Relaxed structures: In0.75Ga0.25As/In0.3125Al0.6875As0.5625Sb0.4375 on In0.375Al0.625As(001)

Each layer is strained to the substrate's lattice, and an alloy is one quasirandom cell.

A superlattice of the two layers (Al18As36Ga5In25Sb12), relaxed in r2SCAN:
96
Lattice="8.235 0 0 0 8.235 0 0 0 36.9443" pbc="T T T"
In 4.054 0.044 0.671
Ga 4.049 4.068 0.684
In 0.036 4.136 0.819
In 0.047 8.205 0.82
As 6.022 4.102 2.162
As 6.118 0.002 2.254
As 2.193 4.134 2.283
As 2.109 8.208 2.381
In 6.099 2.076 3.819
In 6.078 6.148 3.807
In 2.125 2.078 3.881
In 2.148 6.147 3.948
As 8.212 2.069 5.321
As 8.186 6.163 5.342
As 4.132 2.058 5.548
As 4.169 6.171 5.606
Ga 4.138 0.023 6.949
In 8.196 0.014 6.913
Ga 4.141 4.09 6.945
In 8.198 4.102 6.916
As 2.146 4.116 8.341
As 6.077 4.022 8.44
As 2.152 8.234 8.363
As 6.065 0.096 8.462
In 2.111 2.072 9.943
Ga 6.109 2.076 9.928
In 2.128 6.161 9.943
In 6.118 6.163 9.929
As 8.121 2.061 11.322
As 8.232 6.183 11.422
As 4.222 2.149 11.507
As 4.135 6.084 11.605
In 4.165 0.023 13.037
In 8.187 0.033 12.963
Ga 4.164 4.096 13.022
In 8.196 4.093 12.958
As 2.14 4.088 14.406
As 2.035 0.027 14.506
As 6.104 4.12 14.537
As 6.202 0.001 14.647
In 2.057 6.151 16.007
In 2.075 2.085 16.064
In 6.177 2.091 16.188
In 6.186 6.148 16.199
As 0.067 2.08 17.726
As 4.068 2.072 17.73
As 0.088 6.164 17.733
As 4.04 6.173 17.695
Al 4.006 8.232 19.045
Al 0.138 0.016 19.082
Al 0.153 4.112 19.1
Al 3.991 4.132 19.069
Sb 6.175 4.167 20.496
Sb 6.164 8.208 20.515
As 2.099 0.033 20.59
As 2.088 4.103 20.627
Al 2.09 6.202 21.962
Al 2.145 2.053 22.062
Al 6.16 6.174 22.121
In 6.066 2.087 22.279
Sb 0.041 6.221 23.593
Sb 0.135 2.028 23.738
Sb 4.085 6.111 23.676
As 3.937 2.129 23.757
Al 4.016 4.032 25.278
In 4.114 0.07 25.361
In 0.096 4.178 25.413
In 8.214 8.188 25.526
As 2.211 4.197 26.899
Sb 6.054 4.08 26.966
As 2.106 8.153 26.99
As 6.114 0.034 27.089
Al 2.193 6.159 28.347
In 2.086 2.077 28.432
Al 6.04 6.25 28.477
Al 6.166 1.985 28.584
Sb 0.057 6.172 29.886
As 4.055 6.188 29.924
As 4.168 2.043 30.012
As 8.205 2.04 29.982
Al 4.04 4.132 31.315
Al 4.015 8.217 31.345
Al 0.138 0.08 31.446
Al 0.118 4.016 31.41
Sb 6.166 4.162 32.828
As 2.123 0.042 32.915
As 2.113 4.073 32.853
Sb 6.153 8.189 32.854
Al 2.082 6.153 34.221
Al 2.178 2.085 34.366
Al 6.177 6.16 34.464
In 6.025 2.075 34.599
Sb 0.076 6.171 35.91
Sb 0.133 2.053 35.998
Sb 4.058 6.08 35.958
As 3.926 2.155 36.101
